Relaxed crystal structures

LaIr3B2 (P6/mmm), relaxed in PBEsol:
{"group": "P6/mmm", "cell": {"a": 5.512, "c": 3.113}, "sites": [["La", "1a", 0, 0, 0], ["B", "2c", "1/3", "2/3", 0], ["Ir", "3g", 0.5, 0, 0.5]]}

LaRh3B2 (P6/mmm), relaxed in PBEsol:
{"group": "P6/mmm", "cell": {"a": 5.45, "c": 3.113}, "sites": [["La", "1a", 0, 0, 0], ["B", "2c", "1/3", "2/3", 0], ["Rh", "3g", 0.5, 0, 0.5]]}

LaPt3B2 (P6/mmm), relaxed in r2SCAN:
{"group": "P6/mmm", "cell": {"a": 5.533, "c": 3.325}, "sites": [["La", "1a", 0, 0, 0], ["B", "2c", "1/3", "2/3", 0], ["Pt", "3g", 0.5, 0, 0.5]]}

LaNi3B2 (P6/mmm), relaxed in r2SCAN:
{"group": "P6/mmm", "cell": {"a": 5.156, "c": 3.058}, "sites": [["La", "1a", 0, 0, 0], ["B", "2c", "1/3", "2/3", 0], ["Ni", "3g", 0.5, 0, 0.5]]}

LaRh2B3 (P6/mmm), relaxed in r2SCAN:
{"group": "P6/mmm", "cell": {"a": 5.367, "c": 3.141}, "sites": [["La", "1a", 0, 0, 0], ["Rh", "2c", "1/3", "2/3", 0], ["B", "3g", 0.5, 0, 0.5]]}
